Relaxed structures: I4/mmm In(001) on P4/nmm BaHCl(001)

9 cells of In(001) on 5 of BaHCl(001), with [010] along [120]; the film is strained by −1.5% and −1.5% in the plane and +3.5% along its normal. The learned potential PET-MAD placed the film on the substrate, for up to three pairs of terminations. DFT then relaxed up to 6 Å on each side of the interface, with the rest of the substrate held and the rest of the film rigid, and the same atoms of each slab alone.

The interface (Ba30Cl30H30In45), relaxed in r2SCAN+rVV10:
135
Lattice="4.369 8.7381 0 -8.7381 4.369 0 0 0 46.08" pbc="T T F"
Cl -6.553 4.371 7.065
Cl -2.184 4.371 7.065
Cl 2.185 4.371 7.065
Cl -2.184 8.74 7.065
Cl 2.185 8.74 7.065
Ba -4.367 2.184 8.102
Ba 0.002 2.184 8.102
Ba -4.367 6.553 8.102
Ba 0.003 6.553 8.102
Ba -4.367 10.922 8.102
H -2.189 2.182 9.597
H -4.37 4.366 9.597
H -0.001 4.366 9.597
H -6.558 6.551 9.597
H -2.189 6.552 9.597
H 2.18 6.552 9.597
H -4.37 8.735 9.597
H -0.001 8.735 9.597
H 4.368 8.735 9.597
H -2.189 10.921 9.597
Ba -6.557 4.371 11.084
Ba -2.188 4.371 11.084
Ba 2.181 4.371 11.084
Ba -2.188 8.74 11.084
Ba 2.181 8.74 11.084
Cl -4.369 2.184 12.077
Cl 0 2.185 12.077
Cl -4.369 6.554 12.077
Cl 0 6.554 12.077
Cl -4.369 10.923 12.077
Cl -6.554 4.369 14.279
Cl -2.184 4.369 14.279
Cl 2.184 4.369 14.279
Cl -2.185 8.738 14.279
Cl 2.184 8.738 14.279
Ba -4.369 2.184 15.275
Ba 0 2.185 15.275
Ba -4.369 6.554 15.275
Ba 0 6.554 15.275
Ba -4.369 10.923 15.275
H 0 0 16.772
H -2.184 2.184 16.772
H -4.369 4.369 16.772
H 0 4.369 16.772
H -6.554 6.554 16.772
H -2.184 6.554 16.772
H 2.184 6.554 16.772
H -4.369 8.738 16.772
H 0 8.738 16.772
H -2.185 10.923 16.772
Ba -6.554 4.369 18.269
Ba -2.184 4.369 18.269
Ba 2.184 4.369 18.269
Ba -2.185 8.738 18.269
Ba 2.184 8.738 18.269
Cl -4.369 2.184 19.264
Cl 0 2.185 19.264
Cl -4.369 6.554 19.264
Cl 0 6.554 19.264
Cl -4.369 10.923 19.264
Cl -6.554 4.369 21.467
Cl -2.184 4.369 21.467
Cl 2.184 4.369 21.467
Cl -2.185 8.738 21.467
Cl 2.184 8.738 21.467
Ba -4.37 2.185 22.453
Ba -0.001 2.184 22.453
Ba -4.368 6.555 22.454
Ba 0.001 6.552 22.453
Ba -4.368 10.923 22.451
H -2.186 2.187 23.923
H -4.367 4.371 23.922
H -0.002 4.367 23.923
H -6.554 6.554 23.924
H -2.183 6.553 23.922
H 2.188 6.553 23.928
H -4.369 8.742 23.928
H -0.001 8.738 23.923
H -2.187 10.922 23.929
H -4.368 13.105 23.928
Ba -6.546 4.374 25.402
Ba -2.186 4.371 25.402
Ba 2.181 4.364 25.402
Ba -2.18 8.732 25.403
Ba 2.179 8.743 25.401
Cl -4.366 2.187 26.311
Cl -0.002 2.188 26.31
Cl -4.367 6.551 26.311
Cl -0.002 6.552 26.311
Cl -4.369 10.922 26.307
In -1.266 2.275 29.44
In 0.123 5.208 29.446
In -4.231 10.984 29.406
In -4.2 3.665 29.45
In -7.111 5.127 29.508
In -2.811 6.602 29.452
In -5.717 8.097 29.5
In 1.624 8.111 29.51
In -1.345 9.507 29.498
In 0.882 2.988 32.04
In -4.935 5.912 32.032
In -0.563 7.356 32.034
In 3.791 8.817 32.049
In 0.882 10.277 32.036
In -2.028 4.448 32.058
In 2.346 5.897 32.05
In -3.472 8.818 32.055
In -2.024 11.74 32.054
In -1.268 2.288 34.56
In -4.18 3.744 34.56
In -7.093 5.2 34.56
In 0.189 5.2 34.56
In -2.724 6.657 34.56
In -5.637 8.113 34.56
In 1.645 8.113 34.56
In -1.268 9.569 34.56
In -4.18 11.026 34.56
In 0.914 3.009 36.959
In -1.998 4.465 36.959
In -4.911 5.922 36.959
In 2.371 5.922 36.959
In -0.542 7.378 36.959
In -3.455 8.834 36.959
In 3.827 8.834 36.959
In 0.914 10.291 36.959
In -1.998 11.747 36.959
In -1.27 2.284 39.37
In -4.183 3.74 39.37
In -7.095 5.196 39.37
In 0.186 5.196 39.37
In -2.726 6.652 39.37
In -5.639 8.109 39.37
In 1.643 8.109 39.37
In -1.27 9.565 39.37
In -4.183 11.022 39.37

The strained slab of I4/mmm In(001) alone (In45), relaxed in r2SCAN+rVV10:
45
Lattice="4.369 8.7381 0 -8.7381 4.369 0 0 0 23.04" pbc="T T F"
In -1.315 2.256 6.475
In -4.228 3.711 6.476
In -7.142 5.165 6.47
In 0.138 5.17 6.475
In -2.775 6.625 6.474
In -5.688 8.081 6.47
In 1.598 8.081 6.469
In -1.318 9.537 6.471
In -4.23 10.991 6.48
In 0.885 2.994 9.025
In -2.029 4.452 9.033
In -4.942 5.909 9.025
In 2.34 5.908 9.029
In -0.572 7.364 9.025
In -3.485 8.82 9.03
In 3.795 8.822 9.029
In 0.881 10.276 9.025
In -2.029 11.735 9.03
In -1.268 2.293 11.526
In -4.181 3.749 11.526
In -7.094 5.205 11.526
In 0.188 5.205 11.526
In -2.725 6.662 11.526
In -5.637 8.118 11.526
In 1.645 8.118 11.526
In -1.268 9.574 11.526
In -4.181 11.031 11.526
In 0.914 3.014 13.926
In -1.999 4.47 13.926
In -4.912 5.926 13.926
In 2.37 5.927 13.926
In -0.543 7.383 13.926
In -3.455 8.839 13.926
In 3.826 8.839 13.926
In 0.914 10.296 13.926
In -1.999 11.752 13.926
In -1.271 2.288 16.337
In -4.183 3.745 16.337
In -7.096 5.201 16.337
In 0.186 5.201 16.337
In -2.727 6.657 16.337
In -5.64 8.114 16.337
In 1.642 8.114 16.337
In -1.271 9.57 16.337
In -4.183 11.026 16.337
